Relaxed structures from a DFT study of the reaction N-H* + HfCl4 → N-HfCl3* + HCl (first ligand exchange) on aminated monoclinic HfO2(001), with 3.8 bridging NH2 and 3.8 bridging OH per nm²

They can include metastable forms and reference structures, such as a clean host or a free molecule. Learned potentials proposed many of the starting structures, and made any amorphous part.

A slab (H24Hf32N8O64), relaxed in r2SCAN+rVV10 with the first 40 atoms held:
128
Lattice="10.179 0 0 0 10.3684 0 0 0 27.5" pbc="T T F"
H 9.373 1.047 6
H 4.284 1.05 6.001
H 4.287 6.232 6
H 9.374 6.232 6.001
H 3.098 2.048 6.49
H 8.188 2.046 6.488
H 3.101 7.231 6.486
H 8.187 7.23 6.488
N 3.767 1.36 6.815
N 8.857 1.359 6.814
N 3.769 6.543 6.813
N 8.856 6.543 6.815
O 4.429 3.962 7.258
O 9.518 3.962 7.258
O 4.428 9.146 7.258
O 9.518 9.146 7.258
H 0.518 0.019 7.366
H 5.608 0.019 7.365
H 0.519 5.203 7.365
H 5.607 5.203 7.37
O 1.145 0.739 7.639
O 6.234 0.739 7.64
O 1.146 5.925 7.638
O 6.234 5.923 7.642
Hf 2.993 4.974 8.156
Hf 8.082 4.974 8.157
Hf 2.992 10.159 8.157
Hf 8.082 10.158 8.157
Hf 5.071 2.413 8.383
Hf 10.161 2.412 8.382
Hf 5.071 7.597 8.383
Hf 10.16 7.596 8.383
O 1.775 3.385 8.637
O 6.864 3.384 8.637
O 1.775 8.568 8.637
O 6.864 8.569 8.637
O 3.574 1.24 9.471
O 8.664 1.239 9.47
O 3.574 6.424 9.47
O 8.663 6.423 9.471
O 4.038 3.898 9.775
O 9.128 3.897 9.775
O 4.038 9.082 9.775
O 9.128 9.082 9.775
O 0.783 1.689 10.327
O 5.872 1.689 10.327
O 0.783 6.873 10.327
O 5.872 6.874 10.328
Hf 2.464 2.776 10.657
Hf 7.553 2.776 10.657
Hf 2.464 7.96 10.657
Hf 7.553 7.96 10.657
Hf 4.698 0.223 11.11
Hf 9.787 0.223 11.11
Hf 4.698 5.407 11.11
Hf 9.787 5.407 11.11
O 1.319 4.298 11.371
O 6.409 4.299 11.37
O 1.319 9.483 11.37
O 6.409 9.483 11.37
O 3.128 1.333 12.046
O 8.218 1.334 12.047
O 3.128 6.518 12.046
O 8.217 6.518 12.047
O 3.625 3.84 12.332
O 8.714 3.84 12.332
O 3.625 9.024 12.332
O 8.714 9.024 12.332
O 0.341 0.871 13.014
O 5.43 0.871 13.014
O 0.341 6.055 13.014
O 5.43 6.055 13.014
Hf 2.056 4.949 13.269
Hf 7.146 4.95 13.269
Hf 2.057 10.134 13.269
Hf 7.146 10.134 13.269
Hf 4.288 2.403 13.722
Hf 9.377 2.402 13.722
Hf 4.288 7.587 13.721
Hf 9.378 7.587 13.722
O 0.892 3.469 14.036
O 5.982 3.469 14.036
O 0.892 8.653 14.036
O 5.982 8.652 14.036
O 2.71 1.278 14.612
O 7.799 1.278 14.611
O 2.71 6.462 14.611
O 7.799 6.462 14.611
O 3.188 3.94 14.902
O 8.277 3.94 14.903
O 3.188 9.124 14.902
O 8.277 9.124 14.902
O 4.963 1.818 15.755
O 10.052 1.818 15.755
O 4.963 7.002 15.755
O 10.052 7.002 15.755
Hf 1.679 2.759 15.988
Hf 6.769 2.759 15.988
Hf 1.68 7.943 15.988
Hf 6.769 7.943 15.988
Hf 3.752 0.214 16.227
Hf 8.841 0.214 16.227
Hf 3.752 5.398 16.227
Hf 8.841 5.398 16.227
O 0.525 4.453 16.693
O 5.615 4.453 16.693
O 0.525 9.637 16.693
O 5.615 9.637 16.692
H 1.147 5.171 16.987
H 6.237 5.171 16.987
H 1.147 10.355 16.987
H 6.236 10.355 16.987
O 2.316 1.225 17.139
O 7.405 1.225 17.139
O 2.315 6.409 17.139
O 7.405 6.409 17.139
N 2.983 3.823 17.559
N 8.073 3.823 17.559
N 2.983 9.007 17.559
N 8.073 9.007 17.559
H 3.648 3.129 17.881
H 8.737 3.129 17.882
H 3.648 8.313 17.881
H 8.737 8.314 17.882
H 2.463 4.127 18.373
H 7.552 4.128 18.373
H 2.462 9.311 18.373
H 7.552 9.312 18.373

A slab (Cl4H24Hf33N8O64), relaxed in r2SCAN+rVV10 with the first 40 atoms held:
133
Lattice="10.179 0 0 0 10.3684 0 0 0 27.5" pbc="T T F"
H 9.373 1.047 6
H 4.284 1.05 6.001
H 4.287 6.232 6
H 9.374 6.232 6.001
H 3.098 2.048 6.49
H 8.188 2.046 6.488
H 3.101 7.231 6.486
H 8.187 7.23 6.488
N 3.767 1.36 6.815
N 8.857 1.359 6.814
N 3.769 6.543 6.813
N 8.856 6.543 6.815
O 4.429 3.962 7.258
O 9.518 3.962 7.258
O 4.428 9.146 7.258
O 9.518 9.146 7.258
H 0.518 0.019 7.366
H 5.608 0.019 7.365
H 0.519 5.203 7.365
H 5.607 5.203 7.37
O 1.145 0.739 7.639
O 6.234 0.739 7.64
O 1.146 5.925 7.638
O 6.234 5.923 7.642
Hf 2.993 4.974 8.156
Hf 8.082 4.974 8.157
Hf 2.992 10.159 8.157
Hf 8.082 10.158 8.157
Hf 5.071 2.413 8.383
Hf 10.161 2.412 8.382
Hf 5.071 7.597 8.383
Hf 10.16 7.596 8.383
O 1.775 3.385 8.637
O 6.864 3.384 8.637
O 1.775 8.568 8.637
O 6.864 8.569 8.637
O 3.574 1.24 9.471
O 8.664 1.239 9.47
O 3.574 6.424 9.47
O 8.663 6.423 9.471
O 4.039 3.897 9.771
O 9.127 3.895 9.774
O 4.039 9.08 9.776
O 9.129 9.083 9.776
O 0.781 1.69 10.328
O 5.875 1.688 10.326
O 0.783 6.873 10.325
O 5.872 6.876 10.325
Hf 2.464 2.776 10.652
Hf 7.555 2.774 10.658
Hf 2.462 7.963 10.66
Hf 7.551 7.963 10.656
Hf 4.705 0.219 11.11
Hf 9.792 0.222 11.115
Hf 4.692 5.411 11.104
Hf 9.787 5.407 11.106
O 1.315 4.295 11.367
O 6.407 4.3 11.36
O 1.326 9.491 11.369
O 6.416 9.485 11.375
O 3.131 1.332 12.046
O 3.127 6.521 12.045
O 8.216 6.52 12.042
O 8.216 1.334 12.066
O 3.617 3.842 12.321
O 8.709 3.84 12.333
O 3.631 9.028 12.34
O 8.718 9.03 12.335
O 0.344 0.871 13.019
O 5.439 0.87 13.006
O 0.34 6.055 13.002
O 5.432 6.059 13.001
Hf 7.144 4.957 13.248
Hf 2.053 4.949 13.264
Hf 2.066 10.132 13.284
Hf 7.154 10.137 13.286
Hf 4.261 2.383 13.701
Hf 9.371 2.39 13.732
Hf 4.295 7.589 13.726
Hf 9.391 7.594 13.712
O 0.86 3.497 14.049
O 5.966 3.475 14.02
O 0.922 8.624 14.009
O 6.015 8.63 14.024
O 2.701 1.281 14.613
O 2.715 6.459 14.603
O 7.814 6.459 14.599
O 7.775 1.274 14.672
O 3.175 3.931 14.891
O 8.243 3.941 14.904
O 3.21 9.136 14.926
O 8.318 9.141 14.919
O 4.969 1.794 15.679
O 10.019 1.828 15.721
O 4.976 6.974 15.734
O 10.055 6.973 15.732
Hf 6.704 2.786 15.921
Hf 1.656 2.761 15.998
Hf 1.701 7.93 15.977
Hf 6.781 7.919 15.967
Hf 3.734 5.387 16.222
Hf 8.838 5.399 16.198
Hf 3.746 0.23 16.293
Hf 8.882 0.207 16.291
O 0.539 9.62 16.588
O 5.599 9.555 16.648
O 5.609 4.447 16.664
O 0.461 4.436 16.762
H 1.137 10.336 16.948
H 1.098 5.145 17.045
H 6.229 5.163 16.975
O 2.243 1.21 17.101
O 2.3 6.396 17.126
O 7.41 6.356 17.129
H 6.175 10.236 17.052
O 7.303 1.199 17.194
N 2.946 3.825 17.535
N 8.073 8.947 17.531
N 7.976 3.697 17.644
N 2.943 9.002 17.575
H 8.804 8.284 17.77
H 3.621 3.144 17.873
H 8.906 3.358 17.896
H 3.613 8.329 17.93
H 2.441 4.133 18.359
H 7.683 4.355 18.361
H 7.595 9.114 18.414
H 2.416 9.324 18.38
Cl 9.76 1.245 18.845
Cl 4.905 1.548 18.873
Hf 7.346 1.712 19.18
Cl 7.243 10.196 20.587
Cl 7.349 3.489 20.729

A slab (Cl4H24Hf33N8O64), relaxed in r2SCAN+rVV10 with the first 40 atoms held:
133
Lattice="10.179 0 0 0 10.3684 0 0 0 27.5" pbc="T T F"
H 4.284 1.05 6.001
H 9.374 1.047 6
H 4.287 6.232 6
H 9.374 6.232 6.001
H 3.098 2.048 6.49
H 8.188 2.046 6.488
H 3.101 7.232 6.486
H 8.187 7.23 6.488
N 3.767 1.36 6.815
N 8.857 1.359 6.814
N 3.769 6.544 6.813
N 8.856 6.543 6.814
O 4.429 3.962 7.258
O 9.518 3.962 7.258
O 4.428 9.146 7.258
O 9.518 9.146 7.258
H 0.518 0.019 7.366
H 5.608 0.019 7.366
H 0.519 5.203 7.366
H 5.607 5.203 7.37
O 1.145 0.739 7.639
O 6.234 0.739 7.64
O 1.146 5.924 7.638
O 6.234 5.924 7.642
Hf 2.993 4.974 8.156
Hf 8.082 4.974 8.157
Hf 2.992 10.158 8.157
Hf 8.082 10.158 8.157
Hf 5.071 2.412 8.382
Hf 10.161 2.412 8.382
Hf 5.071 7.597 8.382
Hf 10.16 7.596 8.382
O 1.775 3.385 8.637
O 6.864 3.384 8.637
O 1.775 8.568 8.637
O 6.864 8.569 8.637
O 3.574 1.24 9.471
O 8.664 1.239 9.47
O 3.574 6.424 9.47
O 8.663 6.423 9.471
O 4.039 3.896 9.776
O 9.129 3.898 9.776
O 4.038 9.082 9.771
O 9.127 9.079 9.774
O 0.783 1.69 10.325
O 5.872 1.691 10.324
O 0.781 6.874 10.327
O 5.874 6.873 10.326
Hf 2.462 2.779 10.66
Hf 7.552 2.779 10.656
Hf 2.464 7.959 10.652
Hf 7.555 7.958 10.658
Hf 4.692 0.227 11.104
Hf 9.787 0.223 11.106
Hf 4.705 5.403 11.11
Hf 9.791 5.406 11.115
O 1.325 4.306 11.369
O 6.416 4.3 11.375
O 1.315 9.478 11.367
O 6.406 9.483 11.361
O 3.127 1.336 12.045
O 8.216 1.336 12.042
O 3.131 6.516 12.046
O 8.215 6.517 12.066
O 3.631 3.843 12.339
O 8.718 3.845 12.335
O 3.617 9.025 12.321
O 8.708 9.024 12.334
O 0.34 0.871 13.002
O 5.432 0.874 13.002
O 0.343 6.054 13.019
O 5.438 6.053 13.006
Hf 7.144 10.14 13.248
Hf 2.066 4.947 13.283
Hf 7.154 4.953 13.286
Hf 2.053 10.132 13.264
Hf 4.295 2.404 13.726
Hf 9.39 2.41 13.712
Hf 4.262 7.567 13.701
Hf 9.371 7.573 13.732
O 0.922 3.439 14.007
O 6.014 3.447 14.025
O 0.861 8.68 14.049
O 5.966 8.658 14.02
O 2.716 1.274 14.603
O 7.813 1.275 14.599
O 2.701 6.464 14.612
O 7.775 6.458 14.672
O 3.209 3.95 14.923
O 8.318 3.956 14.919
O 3.176 9.114 14.892
O 8.243 9.124 14.906
O 4.975 1.792 15.735
O 10.055 1.788 15.732
O 4.969 6.978 15.68
O 10.021 7.011 15.72
Hf 6.704 7.97 15.924
Hf 1.701 2.744 15.976
Hf 6.781 2.735 15.968
Hf 1.657 7.945 15.998
Hf 3.734 0.203 16.222
Hf 8.838 0.215 16.198
Hf 3.746 5.413 16.289
Hf 8.883 5.392 16.292
O 0.54 4.435 16.587
O 5.6 4.373 16.652
O 5.61 9.632 16.663
O 0.46 9.62 16.762
H 1.138 5.149 16.95
H 1.098 10.328 17.045
H 6.229 10.348 16.974
O 2.299 1.211 17.125
O 7.409 1.172 17.129
H 6.176 5.054 17.054
O 2.249 6.395 17.101
O 7.306 6.385 17.195
N 8.073 3.763 17.532
N 2.946 9.01 17.535
N 2.945 3.817 17.573
N 7.976 8.882 17.648
H 8.805 3.099 17.769
H 3.616 3.144 17.928
H 3.62 8.329 17.874
H 8.908 8.548 17.899
H 7.598 3.931 18.415
H 2.42 4.139 18.38
H 2.44 9.318 18.359
H 7.684 9.544 18.362
Cl 9.768 6.427 18.837
Cl 4.917 6.758 18.885
Hf 7.355 6.904 19.182
Cl 7.25 5.016 20.584
Cl 7.386 8.675 20.739

A slab (H24Hf32N8O64), relaxed in r2SCAN+rVV10 with the first 40 atoms held:
128
Lattice="10.179 0 0 0 10.3684 0 0 0 27.5" pbc="T T F"
H 4.284 1.05 6.001
H 9.374 1.047 6
H 4.287 6.232 6
H 9.374 6.232 6.001
H 3.098 2.048 6.49
H 8.188 2.046 6.488
H 3.101 7.232 6.486
H 8.187 7.23 6.488
N 3.767 1.36 6.815
N 8.857 1.359 6.814
N 3.769 6.544 6.813
N 8.856 6.543 6.814
O 4.429 3.962 7.258
O 9.518 3.962 7.258
O 4.428 9.146 7.258
O 9.518 9.146 7.258
H 0.518 0.019 7.366
H 5.608 0.019 7.366
H 0.519 5.203 7.366
H 5.607 5.203 7.37
O 1.145 0.739 7.639
O 6.234 0.739 7.64
O 1.146 5.924 7.638
O 6.234 5.924 7.642
Hf 2.993 4.974 8.156
Hf 8.082 4.974 8.157
Hf 2.992 10.158 8.157
Hf 8.082 10.158 8.157
Hf 5.071 2.412 8.382
Hf 10.161 2.412 8.382
Hf 5.071 7.597 8.382
Hf 10.16 7.596 8.382
O 1.775 3.385 8.637
O 6.864 3.384 8.637
O 1.775 8.568 8.637
O 6.864 8.569 8.637
O 3.574 1.24 9.471
O 8.664 1.239 9.47
O 3.574 6.424 9.47
O 8.663 6.423 9.471
O 4.039 3.897 9.772
O 9.128 3.895 9.772
O 4.037 9.084 9.778
O 9.128 9.081 9.775
O 0.784 1.687 10.326
O 5.869 1.691 10.334
O 0.782 6.875 10.323
O 5.872 6.877 10.33
Hf 2.464 2.775 10.655
Hf 7.554 2.775 10.655
Hf 2.462 7.962 10.656
Hf 7.554 7.962 10.661
Hf 4.698 0.222 11.118
Hf 9.787 0.222 11.11
Hf 4.701 5.406 11.104
Hf 9.787 5.406 11.106
O 1.321 4.298 11.362
O 6.41 4.299 11.366
O 1.321 9.486 11.374
O 6.41 9.489 11.37
O 8.217 1.332 12.045
O 3.13 6.517 12.037
O 8.216 6.515 12.047
O 3.124 1.336 12.059
O 3.628 3.836 12.326
O 8.711 3.839 12.328
O 3.621 9.023 12.337
O 8.717 9.025 12.332
O 0.346 0.879 13.014
O 5.417 0.858 13.037
O 5.424 6.043 13.015
O 0.349 6.06 12.994
Hf 7.138 4.939 13.269
Hf 2.069 4.967 13.257
Hf 2.057 10.141 13.272
Hf 7.149 10.131 13.279
Hf 4.281 2.41 13.728
Hf 9.361 2.396 13.718
Hf 4.288 7.581 13.72
Hf 9.382 7.574 13.717
O 5.984 3.443 14.031
O 0.879 3.492 14.036
O 5.992 8.637 14.025
O 0.903 8.653 14.029
O 7.811 1.267 14.608
O 2.725 6.459 14.597
O 7.792 6.453 14.605
O 2.701 1.283 14.65
O 8.271 3.931 14.899
O 3.181 3.954 14.885
O 3.204 9.134 14.911
O 8.288 9.109 14.9
O 10.056 1.837 15.744
O 10.055 6.963 15.712
O 4.934 1.828 15.798
O 4.969 7.011 15.76
Hf 1.645 2.814 15.933
Hf 6.784 2.728 15.997
Hf 6.785 7.932 15.979
Hf 1.612 8.036 16.021
Hf 3.79 0.18 16.217
Hf 8.925 0.15 16.242
Hf 3.727 5.439 16.221
Hf 8.838 5.389 16.219
O 5.64 9.662 16.633
O 5.599 4.444 16.675
O 0.539 4.474 16.701
O 0.518 9.608 16.678
H 6.28 0.015 16.918
H 1.154 5.209 16.985
H 6.219 5.155 16.975
H 1.495 0.47 17.134
O 7.423 1.192 17.123
O 7.419 6.403 17.138
O 2.304 6.451 17.141
O 2.203 1.19 17.19
N 2.98 3.783 17.504
N 8.072 3.805 17.554
N 8.052 8.996 17.575
N 3.031 9.058 17.598
H 3.72 3.144 17.774
H 8.729 3.108 17.883
H 3.674 8.341 17.912
H 8.686 8.298 17.946
H 2.476 4.019 18.352
H 7.552 4.12 18.366
H 2.478 9.334 18.4
H 7.512 9.349 18.356

A slab (Cl3H23Hf33N8O64), relaxed in r2SCAN+rVV10 with the first 40 atoms held:
131
Lattice="10.179 0 0 0 10.3684 0 0 0 27.5" pbc="T T F"
H 9.373 1.047 6
H 4.284 1.05 6.001
H 4.287 6.232 6
H 9.374 6.232 6.001
H 3.098 2.048 6.49
H 8.188 2.046 6.488
H 3.101 7.231 6.486
H 8.187 7.23 6.488
N 3.767 1.36 6.815
N 8.857 1.359 6.814
N 3.769 6.543 6.813
N 8.856 6.543 6.815
O 4.429 3.962 7.258
O 9.518 3.962 7.258
O 4.428 9.146 7.258
O 9.518 9.146 7.258
H 0.518 0.019 7.366
H 5.608 0.019 7.365
H 0.519 5.203 7.365
H 5.607 5.203 7.37
O 1.145 0.739 7.639
O 6.234 0.739 7.64
O 1.146 5.925 7.638
O 6.234 5.923 7.642
Hf 2.993 4.974 8.156
Hf 8.082 4.974 8.157
Hf 2.992 10.159 8.157
Hf 8.082 10.158 8.157
Hf 5.071 2.413 8.383
Hf 10.161 2.412 8.382
Hf 5.071 7.597 8.383
Hf 10.16 7.596 8.383
O 1.775 3.385 8.637
O 6.864 3.384 8.637
O 1.775 8.568 8.637
O 6.864 8.569 8.637
O 3.574 1.24 9.471
O 8.664 1.239 9.47
O 3.574 6.424 9.47
O 8.663 6.423 9.471
O 4.038 3.898 9.775
O 9.127 3.895 9.774
O 4.035 9.08 9.779
O 9.132 9.083 9.769
O 0.785 1.69 10.329
O 5.874 1.684 10.321
O 0.781 6.874 10.326
O 5.876 6.868 10.322
Hf 7.558 7.956 10.65
Hf 2.466 2.778 10.658
Hf 7.551 2.775 10.654
Hf 2.46 7.963 10.663
Hf 4.693 0.225 11.109
Hf 9.798 0.219 11.112
Hf 4.691 5.415 11.11
Hf 9.789 5.403 11.107
O 1.321 4.295 11.37
O 6.396 4.291 11.376
O 1.329 9.49 11.378
O 6.402 9.476 11.361
O 8.22 1.333 12.05
O 3.124 6.522 12.047
O 8.218 6.511 12.043
O 3.122 1.334 12.06
O 3.624 3.839 12.332
O 8.703 3.84 12.328
O 8.717 9.017 12.308
O 3.628 9.034 12.351
O 0.335 0.867 13.03
O 5.441 0.887 12.99
O 0.35 6.052 12.999
O 5.43 6.078 13.008
Hf 7.147 10.129 13.24
Hf 2.067 4.954 13.268
Hf 7.133 4.954 13.259
Hf 2.069 10.142 13.299
Hf 4.275 2.385 13.727
Hf 9.36 2.396 13.721
Hf 4.292 7.608 13.745
Hf 9.396 7.579 13.704
O 0.859 3.493 14.038
O 0.906 8.646 14.019
O 5.989 8.668 14.047
O 5.956 3.489 14.06
O 2.69 1.306 14.646
O 7.759 1.263 14.633
O 2.721 6.472 14.612
O 7.802 6.463 14.604
O 8.293 9.121 14.848
O 3.177 3.946 14.897
O 8.252 3.939 14.891
O 3.189 9.166 14.95
O 4.991 1.75 15.706
O 9.986 1.84 15.739
O 10.058 6.986 15.718
O 4.987 6.982 15.753
Hf 1.621 2.799 15.983
Hf 6.752 2.78 15.969
Hf 1.688 7.937 15.986
Hf 6.815 7.875 15.969
H 6.028 0.024 16.171
Hf 8.877 0.149 16.185
Hf 3.748 5.394 16.236
Hf 8.858 5.378 16.222
Hf 3.643 0.29 16.365
O 5.607 9.64 16.627
O 5.618 4.435 16.693
O 0.516 4.473 16.732
O 0.508 9.627 16.65
H 1.105 0.007 16.969
H 6.23 5.137 17.033
H 1.153 5.193 17.012
O 2.098 1.228 17.13
O 2.299 6.39 17.126
O 7.446 6.383 17.14
O 7.381 1.169 17.177
N 2.97 3.808 17.531
N 8.068 3.77 17.533
N 8.024 9.034 17.505
N 2.917 8.989 17.572
H 3.652 3.131 17.858
H 8.754 3.095 17.855
H 3.626 8.344 17.909
H 8.605 8.359 17.991
H 2.464 4.101 18.36
H 7.572 4.076 18.365
H 2.417 9.281 18.406
Hf 6.725 10.169 18.625
Cl 4.65 1.2 18.794
Cl 5.626 8.223 19.514
Cl 8.084 0.592 20.368

A slab (Cl3H23Hf33N8O64), relaxed in r2SCAN+rVV10 with the first 40 atoms held:
131
Lattice="10.179 0 0 0 10.3684 0 0 0 27.5" pbc="T T F"
H 4.284 1.05 6.001
H 9.374 1.047 6
H 4.287 6.232 6
H 9.374 6.232 6.001
H 3.098 2.048 6.49
H 8.188 2.046 6.488
H 3.101 7.232 6.486
H 8.187 7.23 6.488
N 3.767 1.36 6.815
N 8.857 1.359 6.814
N 3.769 6.544 6.813
N 8.856 6.543 6.814
O 4.429 3.962 7.258
O 9.518 3.962 7.258
O 4.428 9.146 7.258
O 9.518 9.146 7.258
H 0.518 0.019 7.366
H 5.608 0.019 7.366
H 0.519 5.203 7.366
H 5.607 5.203 7.37
O 1.145 0.739 7.639
O 6.234 0.739 7.64
O 1.146 5.924 7.638
O 6.234 5.924 7.642
Hf 2.993 4.974 8.156
Hf 8.082 4.974 8.157
Hf 2.992 10.158 8.157
Hf 8.082 10.158 8.157
Hf 5.071 2.412 8.382
Hf 10.161 2.412 8.382
Hf 5.071 7.597 8.382
Hf 10.16 7.596 8.382
O 1.775 3.385 8.637
O 6.864 3.384 8.637
O 1.775 8.568 8.637
O 6.864 8.569 8.637
O 3.574 1.24 9.471
O 8.664 1.239 9.47
O 3.574 6.424 9.47
O 8.663 6.423 9.471
O 4.038 3.898 9.774
O 9.126 3.895 9.773
O 4.035 9.08 9.779
O 9.132 9.082 9.769
O 0.784 1.69 10.329
O 5.874 1.684 10.321
O 0.781 6.874 10.326
O 5.876 6.868 10.322
Hf 7.557 7.956 10.65
Hf 2.466 2.778 10.658
Hf 7.551 2.775 10.654
Hf 2.459 7.963 10.663
Hf 4.693 0.225 11.109
Hf 9.798 0.219 11.111
Hf 4.691 5.415 11.11
Hf 9.789 5.402 11.107
O 1.321 4.295 11.37
O 6.395 4.29 11.376
O 1.329 9.49 11.378
O 6.402 9.476 11.36
O 8.22 1.332 12.05
O 3.123 6.521 12.047
O 8.218 6.511 12.043
O 3.122 1.334 12.06
O 3.624 3.839 12.332
O 8.703 3.839 12.328
O 8.717 9.017 12.307
O 3.628 9.033 12.351
O 0.335 0.866 13.03
O 5.441 0.886 12.99
O 0.35 6.052 12.998
O 5.43 6.077 13.008
Hf 7.147 10.129 13.24
Hf 2.067 4.954 13.268
Hf 7.133 4.954 13.259
Hf 2.069 10.142 13.299
Hf 4.275 2.385 13.727
Hf 9.36 2.396 13.721
Hf 4.292 7.608 13.745
Hf 9.396 7.579 13.704
O 0.859 3.493 14.038
O 0.906 8.645 14.019
O 5.989 8.668 14.047
O 5.956 3.489 14.06
O 2.69 1.306 14.647
O 7.759 1.263 14.633
O 2.721 6.471 14.612
O 7.802 6.463 14.604
O 8.293 9.121 14.847
O 3.177 3.946 14.897
O 8.252 3.939 14.89
O 3.189 9.165 14.949
O 4.991 1.75 15.706
O 9.986 1.84 15.739
O 10.058 6.986 15.718
O 4.987 6.982 15.753
Hf 1.621 2.798 15.983
Hf 6.752 2.78 15.969
Hf 1.688 7.936 15.986
Hf 6.815 7.875 15.969
H 6.028 0.023 16.17
Hf 8.877 0.149 16.185
Hf 3.748 5.393 16.236
Hf 8.858 5.377 16.222
Hf 3.643 0.29 16.365
O 0.508 9.627 16.65
O 5.607 9.64 16.626
O 5.619 4.434 16.693
O 0.516 4.473 16.731
H 1.105 0.006 16.969
H 6.23 5.137 17.034
H 1.153 5.192 17.012
O 2.098 1.228 17.13
O 2.299 6.39 17.126
O 7.446 6.382 17.14
O 7.381 1.168 17.178
N 2.97 3.808 17.531
N 8.069 3.77 17.533
N 8.024 9.034 17.505
N 2.916 8.989 17.572
H 3.652 3.131 17.859
H 8.755 3.095 17.853
H 3.625 8.344 17.909
H 8.606 8.358 17.991
H 2.464 4.102 18.36
H 7.573 4.074 18.365
H 2.416 9.282 18.405
Hf 6.725 10.168 18.625
Cl 4.649 1.199 18.794
Cl 5.624 8.22 19.509
Cl 8.08 0.59 20.371

A slab (Cl3H23Hf33N8O64), relaxed in r2SCAN+rVV10 with the first 40 atoms held:
131
Lattice="10.179 0 0 0 10.3684 0 0 0 27.5" pbc="T T F"
H 4.284 1.05 6.001
H 9.374 1.047 6
H 4.287 6.232 6
H 9.374 6.232 6.001
H 3.098 2.048 6.49
H 8.188 2.046 6.488
H 3.101 7.232 6.486
H 8.187 7.23 6.488
N 3.767 1.36 6.815
N 8.857 1.359 6.814
N 3.769 6.544 6.813
N 8.856 6.543 6.814
O 4.429 3.962 7.258
O 9.518 3.962 7.258
O 4.428 9.146 7.258
O 9.518 9.146 7.258
H 0.518 0.019 7.366
H 5.608 0.019 7.366
H 0.519 5.203 7.366
H 5.607 5.203 7.37
O 1.145 0.739 7.639
O 6.234 0.739 7.64
O 1.146 5.924 7.638
O 6.234 5.924 7.642
Hf 2.993 4.974 8.156
Hf 8.082 4.974 8.157
Hf 2.992 10.158 8.157
Hf 8.082 10.158 8.157
Hf 5.071 2.412 8.382
Hf 10.161 2.412 8.382
Hf 5.071 7.597 8.382
Hf 10.16 7.596 8.382
O 1.775 3.385 8.637
O 6.864 3.384 8.637
O 1.775 8.568 8.637
O 6.864 8.569 8.637
O 3.574 1.24 9.471
O 8.664 1.239 9.47
O 3.574 6.424 9.47
O 8.663 6.423 9.471
O 4.04 3.895 9.77
O 9.127 3.893 9.774
O 4.036 9.084 9.781
O 9.125 9.078 9.783
O 0.794 1.669 10.312
O 5.869 1.692 10.335
O 0.792 6.862 10.3
O 5.873 6.88 10.329
Hf 2.464 2.773 10.652
Hf 7.551 2.78 10.658
Hf 2.461 7.958 10.652
Hf 7.55 7.966 10.669
Hf 4.703 0.22 11.12
Hf 9.782 0.227 11.112
Hf 4.707 5.402 11.104
Hf 9.783 5.417 11.099
O 1.308 4.288 11.361
O 6.419 4.304 11.37
O 1.294 9.452 11.4
O 6.415 9.49 11.38
O 3.139 6.518 12.031
O 3.13 1.336 12.058
O 8.214 1.339 12.052
O 8.214 6.518 12.054
O 3.622 3.84 12.317
O 8.716 3.85 12.339
O 3.611 9.029 12.341
O 8.713 9.037 12.364
O 0.377 6.117 12.95
O 0.362 0.916 12.976
O 5.428 0.858 13.034
O 5.43 6.041 13.013
Hf 2.055 4.965 13.241
Hf 7.158 4.958 13.286
Hf 2.038 10.136 13.274
Hf 7.16 10.133 13.303
Hf 4.283 2.4 13.714
Hf 9.355 2.394 13.715
Hf 4.295 7.578 13.708
Hf 9.381 7.57 13.748
O 0.863 3.503 14.039
O 5.984 3.455 14.019
O 5.999 8.639 14.019
O 0.835 8.75 14.139
O 2.695 1.268 14.642
O 7.82 1.281 14.625
O 2.71 6.459 14.58
O 7.793 6.477 14.625
O 3.172 3.941 14.862
O 8.281 3.952 14.931
O 3.183 9.104 14.911
O 8.281 9.134 14.992
O 10.115 6.844 15.624
O 10.11 1.719 15.697
O 4.952 7.018 15.719
O 4.907 1.834 15.756
Hf 1.656 2.808 15.909
Hf 6.741 2.772 15.976
Hf 1.645 7.932 16.017
Hf 6.757 7.942 15.989
Hf 3.778 0.162 16.197
Hf 3.749 5.41 16.192
Hf 8.856 0.234 16.333
Hf 8.819 5.409 16.316
O 5.593 9.662 16.612
O 0.514 4.37 16.672
O 5.587 4.454 16.662
H 6.232 0.042 16.863
H 6.211 5.183 16.955
O 0.293 9.18 16.996
O 7.289 1.179 17.076
H 1.092 5.068 17.055
O 2.368 6.434 17.128
O 7.286 6.381 17.109
O 2.307 1.223 17.183
N 2.971 3.804 17.494
N 8.015 3.769 17.565
N 2.995 9.055 17.592
N 7.887 9.009 17.73
H 3.684 3.147 17.789
H 1.679 0.944 17.871
H 8.686 3.092 17.917
H 3.653 8.348 17.904
H 2.477 4.085 18.334
H 7.157 9.391 18.332
H 7.502 4.089 18.38
H 2.506 9.365 18.422
Hf 9.551 8.744 18.74
Cl 9.865 6.341 18.798
Cl 9.909 0.93 18.852
Cl 9.318 8.885 21.105
